Relaxed structures from a DFT study of Ir on Si's site in SiO2 (P3221)

They can include metastable forms and reference structures, such as a clean host or a free molecule. Learned potentials proposed many of the starting structures, and made any amorphous part.

A periodic cell (IrO96Si47, charge +1), relaxed in r2SCAN:
144
Lattice="-12.2978 4.2601 0 -2.4596 -12.7802 0 7.3787 4.2601 10.8319" pbc="T T T"
Si -8.558 -6.246 0.002
Si -3.617 -6.229 0.019
Si -10.997 -2.004 0.002
Si -8.526 2.246 0.029
O -4.538 -10.339 0.62
O -4.612 -1.782 0.643
O -9.54 -1.747 0.642
O -11.992 2.478 0.615
O -7.057 2.493 0.636
O -7.137 -5.997 0.714
O -2.161 -5.997 0.667
O -12.068 -5.678 0.768
O -9.655 -6.738 1.092
O -4.645 -6.731 1.153
O -11.994 -2.512 1.168
O -7.077 -2.504 1.16
O -2.156 -2.52 1.169
O -9.532 1.776 1.198
O -4.572 1.787 1.166
O -2.095 -11.027 1.492
Si -6.093 -6.515 1.83
Si -1.152 -6.537 1.812
Si -11.052 -6.448 1.834
Si -8.533 -2.251 1.802
Si -3.621 -2.294 1.811
Si -11.014 1.985 1.807
Si -6.047 1.992 1.798
Si -3.7 -10.781 1.922
O -6.587 -7.924 2.439
O -1.704 -7.948 2.388
O -11.666 -7.839 2.356
O 0.764 -3.659 2.446
O -9.058 -3.637 2.44
O -6.562 0.601 2.428
O -4.134 -3.682 2.456
O -1.729 0.601 2.509
O -3.642 -9.618 3.022
O -1.065 -5.461 3.016
O -10.893 -5.403 3.048
O -6.007 -5.428 3.02
O -3.577 -1.183 2.988
O -8.456 -1.135 2.971
O 1.302 -1.134 2.954
O -6.007 3.105 2.966
Si -7.536 -8.524 3.602
Si -2.622 -8.495 3.604
Si -5.076 -4.266 3.637
Si -0.148 -4.281 3.629
Si -9.945 -4.235 3.646
Si -7.511 0.011 3.599
Si -10.066 4.289 3.571
Si -2.671 -0.042 3.666
O -8.485 -7.371 4.213
O -3.502 -7.292 4.196
O -6.012 -3.101 4.244
O -8.436 1.173 4.228
O -10.853 -3.083 4.306
O -1.103 -3.141 4.258
O -3.596 1.122 4.284
O 1.308 1.152 4.261
O -9.072 3.683 4.687
O -1.697 -9.12 4.766
O -8.989 -4.854 4.789
O -4.166 -4.851 4.843
O 0.807 -4.853 4.803
O -6.585 -0.6 4.777
O -1.722 -0.648 4.817
O -4.143 3.652 4.774
Si -8.524 -6.273 5.398
Si -3.599 -6.247 5.419
Si -6.066 -1.986 5.409
Si -1.159 -2.03 5.428
Si -8.531 2.323 5.359
Si -3.631 2.27 5.425
Si 1.285 2.278 5.421
Si 1.329 -6.226 5.467
O -7.053 -6.093 6.034
O 0.305 -1.769 6.044
O 2.756 2.512 6.035
O -7.071 2.64 5.98
O -2.162 -5.988 6.099
O -4.603 -1.763 6.057
O -2.166 2.506 6.052
O -9.535 -1.69 6.171
O -4.594 -6.878 6.532
O 2.787 -2.44 6.548
O 0.304 -6.755 6.596
O -7.058 -2.487 6.589
O -2.142 -2.538 6.61
O -4.643 1.795 6.593
O 0.297 1.789 6.599
O -7.079 6.023 6.557
Si -6.059 -6.669 7.159
Si -1.149 -6.511 7.247
Si -3.604 -2.267 7.22
Si 1.323 -2.249 7.204
Si -1.171 2.008 7.226
Si 3.758 2.001 7.196
Si -6.122 2.074 7.153
Si -8.504 -2.277 7.262
O -6.759 0.675 7.67
O -1.704 0.613 7.835
O 3.232 0.616 7.83
O -4.166 4.756 7.811
O -1.688 -7.894 7.875
O -9.026 -3.671 7.871
O -4.153 -3.657 7.856
O 0.824 -3.642 7.854
O -5.937 -5.578 8.355
O -1.054 -5.4 8.419
O -3.555 -1.171 8.406
O 1.372 -1.145 8.382
O -6.074 3.083 8.414
O -1.109 3.118 8.4
O 3.83 3.109 8.374
O 3.953 -5.501 8.526
Si -5.021 -4.425 8.948
Si -7.529 0.084 8.938
Si 2.311 -8.541 9.023
Si -0.104 -4.249 9.033
Si -2.617 0.003 9.018
Si 2.307 0.009 9.008
Si -5.102 4.223 9.022
Si -0.161 4.258 9.036
O -6.214 -3.359 9.499
O -6.013 5.405 9.634
O 1.392 -7.374 9.654
O -1.045 -3.117 9.688
O 3.846 -3.135 9.716
O 1.372 1.149 9.655
O -3.548 1.151 9.657
O -1.101 5.407 9.68
O -6.259 -0.366 9.959
O -4.149 -4.877 10.211
O 0.862 -4.862 10.183
O -1.663 -0.602 10.169
O 3.259 -0.606 10.164
O -4.169 3.634 10.199
O 0.782 3.648 10.198
O 5.698 3.634 10.202
Ir -6.245 -2.045 10.721
Si 1.343 -6.26 10.818
Si 6.214 2.235 10.825
Si 1.304 2.257 10.83

A periodic cell (IrO96Si47, net moment 3 μB), relaxed in r2SCAN:
144
Lattice="-12.2978 4.2601 0 -2.4596 -12.7802 0 7.3787 4.2601 10.8319" pbc="T T T"
Si -6.056 -10.498 0.044
Ir -13.504 -6.367 0.047
Si -6.082 -2.005 0.011
Si -1.109 -1.944 0.007
Si -8.521 -6.337 0.061
O -2.167 -6.137 0.487
O -7.043 -6.064 0.648
O -9.567 -1.814 0.626
O -4.618 -1.776 0.648
O -7.035 2.562 0.604
O -4.632 -10.214 0.738
O -11.966 2.596 0.674
O -12.003 -7.071 0.883
O -12.039 -2.591 1.098
O -9.488 1.851 1.097
O -4.593 -6.782 1.178
O -7.094 -2.491 1.173
O -2.129 -2.438 1.155
O -4.618 1.719 1.162
O -9.405 -6.913 1.284
O -2.123 -10.537 1.681
Si -1.201 -6.54 1.722
Si -6.046 -6.539 1.834
Si -8.562 -2.275 1.803
Si -3.59 -2.244 1.802
Si -6.077 2.009 1.787
Si -10.922 2.069 1.79
Si -3.711 -10.588 2.004
Si -10.849 -6.849 1.986
O -4.087 -3.638 2.441
O -6.671 0.641 2.396
O -11.416 0.653 2.388
O -6.552 -7.908 2.516
O -1.776 -7.84 2.476
O -9.087 -3.652 2.456
O -1.695 0.731 2.512
O -10.983 -5.455 2.788
O -1.102 -5.31 2.766
O -5.967 -5.393 2.972
O -8.502 -1.139 2.951
O -3.513 -1.129 2.972
O 1.488 -1.095 2.971
O -5.962 3.092 2.976
O -8.61 4.689 2.979
O -3.825 -9.478 3.171
Si -10.092 -4.326 3.526
Si -0.125 -4.245 3.479
Si -5.051 -4.222 3.598
Si -7.565 0.011 3.583
Si -2.596 0.014 3.643
Si -7.503 -8.552 3.654
Si -2.687 -8.435 3.673
Si -9.903 4.195 3.817
O -11.131 -3.246 4.129
O -1.018 -3.073 4.128
O -6.011 -3.064 4.181
O -8.455 -7.417 4.285
O -3.522 -7.233 4.323
O -8.51 1.138 4.255
O -3.578 1.085 4.339
O 1.456 1.16 4.276
O 0.733 -4.961 4.645
O -9.191 -4.949 4.718
O -6.588 -0.576 4.733
O -1.581 -0.591 4.745
O -1.723 -9.134 4.768
O -4.138 -4.765 4.815
O -4.153 3.594 4.845
O -9.254 3.517 5.121
Si 1.218 -6.362 5.272
Si -1.056 -1.998 5.331
Si -8.581 -6.271 5.41
Si -6.061 -1.965 5.366
Si 1.308 2.289 5.423
Si -3.615 -6.133 5.486
Si -8.574 2.124 5.535
Si -3.632 2.212 5.494
O -9.553 -1.984 5.763
O -7.129 -5.967 6.049
O -4.596 -1.76 6.015
O 0.401 -1.825 5.999
O -2.158 -5.922 6.138
O -7.093 2.368 6.109
O -2.173 2.429 6.136
O 2.752 2.573 6.089
O 0.291 -6.762 6.534
O -7.086 -2.456 6.515
O -2.077 -2.506 6.459
O -4.644 -6.673 6.605
O 0.317 1.747 6.579
O -7.1 6.015 6.597
O 2.78 -2.736 6.699
O -4.624 1.709 6.669
Si -8.599 -2.252 7.032
Si -3.532 -2.309 7.106
Si -6.118 -6.452 7.215
Si -1.145 -6.536 7.235
Si 1.312 -2.327 7.24
Si 3.75 2.044 7.247
Si -1.126 1.947 7.266
Si -6.083 1.96 7.301
O -3.944 -3.791 7.614
O -1.676 -7.95 7.807
O -9.031 -3.58 7.837
O 0.691 -3.662 7.882
O -1.572 0.55 7.941
O 3.218 0.675 7.904
O -4.146 4.94 7.873
O 3.556 -5.207 7.97
O -6.591 0.61 8.032
O -6.033 -5.293 8.344
O -3.436 -1.241 8.317
O 1.385 -1.153 8.35
O -1.065 3.075 8.421
O -6.037 3.168 8.369
O 3.861 3.174 8.398
O -1.046 -5.512 8.479
Si -4.914 -4.231 8.828
Si 4.473 -4.257 8.884
Si 2.358 -8.465 9.016
Si -2.573 -0.09 9.037
Si 2.275 0.01 9.029
Si -0.12 4.236 9.013
Si -5.064 4.273 9.025
Si -0.172 -4.301 9.079
O -5.596 -2.814 9.224
O 3.611 -3.066 9.546
O -3.547 1.054 9.635
O -1.041 5.392 9.645
O 1.448 -7.317 9.684
O -1.132 -3.169 9.705
O 1.315 1.131 9.679
O -5.955 5.422 9.715
O -4.054 -4.88 10.024
O 4.971 -5.199 10.09
O -4.128 3.577 10.141
O 3.192 -0.594 10.218
O 0.824 3.65 10.186
O 5.773 3.69 10.158
O 0.794 -4.847 10.253
O -1.748 -0.71 10.288
Si 3.7 -2.017 10.778
Si -3.632 2.186 10.79
Si -1.098 6.558 10.757

A periodic cell (IrO96Si47, charge -1, net moment 2 μB), relaxed in r2SCAN:
144
Lattice="-12.2978 4.2601 0 -2.4596 -12.7802 0 7.3787 4.2601 10.8319" pbc="T T T"
Si -6.006 -10.539 0.016
Si -8.576 -6.235 0.009
Si -6.069 -2.002 0.005
O -9.53 -1.733 0.634
O -12.003 2.425 0.613
O -7.113 2.579 0.61
O -4.54 -10.433 0.678
O -7.139 -6.003 0.708
O -2.155 -5.923 0.708
O -4.624 -1.757 0.676
O -4.636 -6.761 1.103
O -9.703 -6.643 1.082
O -12.121 -5.407 1.066
O -4.632 1.812 1.14
O -7.079 -2.509 1.158
O -2.17 -2.506 1.175
O -11.98 -2.447 1.179
O -9.536 1.763 1.188
O -2.095 -11.483 1.436
Si -6.074 -6.536 1.792
Si -1.141 -6.504 1.822
Si -3.628 -2.298 1.831
Si -8.535 -2.241 1.799
Si -11.01 1.993 1.805
Si -6.101 2.053 1.759
Si -3.552 -10.964 1.87
Si -11.087 -6.319 1.882
O -6.581 -7.937 2.411
O -1.707 -7.893 2.396
O -11.641 -7.769 2.365
O -4.123 -3.714 2.432
O -9.053 -3.622 2.448
O -6.619 0.659 2.389
O 0.787 -3.648 2.479
O -1.798 0.536 2.556
O 1.321 -1.128 2.944
O -6.045 3.154 2.942
O -3.488 -9.747 2.956
O -5.984 -5.456 2.99
O -1.051 -5.444 3.041
O -3.625 -1.233 3.047
O -8.461 -1.115 2.958
O -10.747 -5.478 3.231
Si -10.066 4.331 3.523
Si -2.594 -8.557 3.563
Si -7.546 -8.499 3.579
Si -5.048 -4.308 3.622
Si -0.142 -4.263 3.648
Si -7.508 0.028 3.584
Si -9.881 -4.22 3.703
Si -2.727 -0.065 3.708
O -3.534 -7.412 4.211
O -8.452 -7.315 4.195
O -5.965 -3.139 4.241
O -10.818 -3.062 4.318
O -1.115 -3.127 4.252
O -3.663 1.097 4.317
O 1.298 1.139 4.289
O -8.417 1.17 4.264
O -9.07 3.704 4.636
O -1.63 -9.102 4.744
O -6.54 -0.624 4.698
O -4.16 3.651 4.742
O -4.137 -4.933 4.804
O -8.867 -4.764 4.842
O 0.795 -4.836 4.836
O -1.82 -0.676 4.897
Si -8.537 2.368 5.345
Si -3.597 -6.331 5.408
Si -8.475 -6.229 5.395
Si -6.06 -2.001 5.387
Si -3.665 2.276 5.422
Si 1.302 2.291 5.413
Si 1.345 -6.211 5.481
Si -1.235 -2.066 5.465
O -6.997 -6.111 6.016
O -2.191 2.516 6.033
O 2.767 2.506 6.045
O -7.086 2.741 5.961
O -2.155 -6.05 6.078
O -4.62 -1.756 6.072
O 0.222 -1.785 6.088
O -9.529 -1.664 6.17
O -7.092 -2.502 6.516
O 2.746 -2.377 6.511
O -7.052 6.067 6.54
O -4.579 -6.92 6.551
O 0.316 -6.764 6.597
O -2.219 -2.661 6.602
O -4.676 1.846 6.601
O 0.292 1.854 6.596
Si -6.175 2.099 7.135
Si -6.043 -6.68 7.183
Si -1.136 -6.513 7.246
Si 1.299 -2.229 7.203
Si 3.785 2.011 7.193
Si -1.183 2.052 7.209
Si -8.493 -2.258 7.271
Si -3.662 -2.311 7.255
O -6.882 0.722 7.537
O -9.071 -3.655 7.839
O 3.274 0.617 7.826
O -1.68 0.655 7.829
O -4.197 4.733 7.784
O -1.661 -7.888 7.903
O -4.287 -3.638 7.912
O 0.845 -3.616 7.892
O -5.968 -5.625 8.378
O -1.03 -5.383 8.397
O -3.47 -1.169 8.372
O 1.354 -1.097 8.354
O -6.106 3.077 8.425
O 3.832 3.11 8.375
O -1.134 3.173 8.377
O 3.944 -5.461 8.476
Si -7.341 -0.007 8.914
Si 2.314 -8.527 9.02
Si -5.277 -4.314 9.015
Si -2.586 0.012 9.004
Si 2.346 -0.004 8.996
Si -5.119 4.214 9.011
Si -0.173 4.287 9.043
Si -0.081 -4.253 9.059
O -6.502 -3.357 9.425
O -5.982 -0.464 9.631
O -6.033 5.387 9.638
O 1.374 -7.39 9.67
O -1.041 -3.143 9.728
O 1.439 1.142 9.679
O -3.502 1.161 9.657
O -1.094 5.449 9.674
O 4.041 -3.235 9.777
O 3.293 -0.696 10.1
O -1.596 -0.586 10.128
O 0.897 -4.878 10.188
O -4.3 -4.845 10.216
O -4.158 3.636 10.171
O 0.754 3.629 10.195
O 5.678 3.614 10.192
Ir -6.112 -2.036 10.803
Si 3.827 -2.038 10.824
Si 6.205 2.232 10.821
Si -3.611 2.264 10.824
Si -1.212 6.583 10.828
